Relaxed structures from a DFT study of N at the Σ11 (113)[1-10] symmetric tilt grain boundary in fcc Rh

They can include metastable forms and reference structures, such as a clean host or a free molecule. Learned potentials proposed many of the starting structures, and made any amorphous part.

A slab (NRh168), relaxed in r2SCAN with the first 21 atoms held:
169
Lattice="9.4061 4.4566 0 0 8.9132 0 0 0 39.15" pbc="T T F"
Rh 1.341 5.662 18.885
Rh 4.028 5.662 18.885
Rh 6.716 5.662 18.885
Rh 9.403 5.662 18.885
Rh 2.685 10.119 18.885
Rh 5.372 10.119 18.885
Rh 8.059 10.119 18.885
Rh 1.341 3.236 20.149
Rh 4.028 3.236 20.149
Rh 6.716 3.236 20.149
Rh 2.685 7.693 20.149
Rh 5.372 7.693 20.149
Rh 8.059 7.693 20.149
Rh 9.403 12.149 20.149
Rh 1.341 5.663 21.413
Rh 4.028 5.664 21.413
Rh 6.716 5.664 21.413
Rh 9.403 5.664 21.413
Rh 2.685 10.12 21.413
Rh 5.372 10.12 21.413
Rh 8.059 10.12 21.413
Rh 1.339 5.697 6.477
Rh 4.027 5.697 6.477
Rh 6.714 5.697 6.477
Rh 9.401 5.697 6.477
Rh 2.683 10.153 6.477
Rh 5.37 10.153 6.477
Rh 8.058 10.153 6.477
Rh 1.341 3.252 7.44
Rh 4.028 3.252 7.44
Rh 6.716 3.252 7.44
Rh 2.684 7.708 7.44
Rh 5.372 7.708 7.44
Rh 8.059 7.708 7.44
Rh 9.403 12.165 7.44
Rh 1.34 0.787 8.646
Rh 2.684 5.244 8.646
Rh 5.371 5.244 8.646
Rh 8.059 5.244 8.646
Rh 4.027 9.7 8.646
Rh 6.715 9.7 8.646
Rh 9.402 9.7 8.646
Rh 2.683 2.832 9.776
Rh 5.371 2.832 9.775
Rh 1.34 7.289 9.776
Rh 4.027 7.289 9.776
Rh 6.715 7.289 9.775
Rh 9.402 7.289 9.775
Rh 8.058 11.745 9.775
Rh 1.34 4.861 10.912
Rh 4.028 4.861 10.912
Rh 6.715 4.861 10.912
Rh 9.403 4.861 10.912
Rh 2.684 9.318 10.912
Rh 5.372 9.318 10.912
Rh 8.059 9.318 10.912
Rh 1.339 2.43 12.052
Rh 4.027 2.43 12.052
Rh 2.683 6.887 12.052
Rh 5.37 6.887 12.052
Rh 8.058 6.887 12.052
Rh 6.714 11.344 12.052
Rh 9.402 11.344 12.052
Rh 2.683 4.455 13.216
Rh 5.37 4.455 13.216
Rh 8.058 4.455 13.216
Rh 1.339 8.912 13.216
Rh 4.027 8.912 13.216
Rh 6.714 8.912 13.216
Rh 9.401 8.912 13.216
Rh 2.683 2.024 14.351
Rh 1.339 6.48 14.351
Rh 4.027 6.481 14.351
Rh 6.714 6.48 14.351
Rh 9.401 6.48 14.351
Rh 5.37 10.937 14.351
Rh 8.058 10.937 14.351
Rh 1.34 4.046 15.504
Rh 4.027 4.047 15.504
Rh 6.714 4.047 15.504
Rh 2.683 8.503 15.504
Rh 5.371 8.503 15.504
Rh 8.058 8.503 15.504
Rh 9.402 12.96 15.504
Rh 1.34 1.622 16.642
Rh 2.683 6.079 16.642
Rh 5.371 6.079 16.642
Rh 8.058 6.079 16.642
Rh 4.027 10.536 16.641
Rh 6.715 10.535 16.642
Rh 9.402 10.535 16.642
Rh 2.684 3.643 17.821
Rh 5.371 3.643 17.821
Rh 1.34 8.1 17.821
Rh 4.027 8.1 17.821
Rh 6.715 8.1 17.821
Rh 9.402 8.1 17.821
Rh 8.059 12.556 17.821
Rh 2.683 3.646 22.472
Rh 5.37 3.646 22.473
Rh 1.339 8.101 22.474
Rh 4.027 8.101 22.474
Rh 6.715 8.102 22.474
Rh 9.402 8.103 22.473
Rh 8.058 12.559 22.474
Rh 1.34 1.627 23.655
Rh 2.684 6.083 23.657
Rh 5.375 6.084 23.658
Rh 8.059 6.083 23.655
Rh 4.027 10.54 23.656
Rh 6.714 10.539 23.656
Rh 9.399 10.54 23.658
Rh 1.341 4.053 24.796
Rh 4.027 4.053 24.796
Rh 6.714 4.051 24.795
Rh 2.683 8.51 24.797
Rh 5.37 8.51 24.797
Rh 8.059 8.508 24.794
Rh 9.402 12.966 24.797
Rh 0.002 2.03 25.941
Rh 2.683 2.029 25.935
Rh 1.34 6.486 25.936
Rh 4.026 6.486 25.935
Rh 6.716 6.484 25.936
Rh 5.364 10.943 25.941
Rh 8.056 10.94 25.937
Rh 2.683 4.459 27.096
Rh 5.371 4.461 27.095
Rh 8.061 4.46 27.097
Rh 1.341 8.919 27.099
Rh 4.026 8.919 27.099
Rh 6.712 8.917 27.097
Rh 9.401 8.918 27.095
Rh 1.333 2.438 28.247
Rh 4.033 2.439 28.247
Rh 2.683 6.89 28.24
Rh 5.371 6.889 28.238
Rh 8.047 6.889 28.223
Rh 6.727 11.346 28.224
Rh 9.403 11.346 28.238
Rh 1.339 4.861 29.375
Rh 4.028 4.862 29.375
Rh 6.713 4.857 29.372
Rh 9.397 4.869 29.37
Rh 2.684 9.326 29.371
Rh 5.376 9.326 29.37
Rh 8.06 9.314 29.372
Rh 0.003 2.827 30.523
Rh 2.684 2.819 30.51
Rh 5.364 2.828 30.523
Rh 1.339 7.276 30.506
Rh 4.028 7.276 30.505
Rh 6.719 7.282 30.505
Rh 8.053 11.738 30.505
Rh 1.336 0.819 31.677
Rh 2.684 5.302 31.654
Rh 5.376 5.28 31.695
Rh 8.063 5.284 31.709
Rh 4.033 9.731 31.677
Rh 6.712 9.741 31.71
Rh 9.399 9.736 31.696
Rh 6.723 3.279 32.681
Rh 0.004 7.728 32.678
Rh 2.683 7.725 32.68
Rh 5.362 7.729 32.678
Rh 8.049 7.735 32.681
Rh 1.27 3.246 32.826
Rh 4.097 3.245 32.824
N 2.684 3.228 33.908
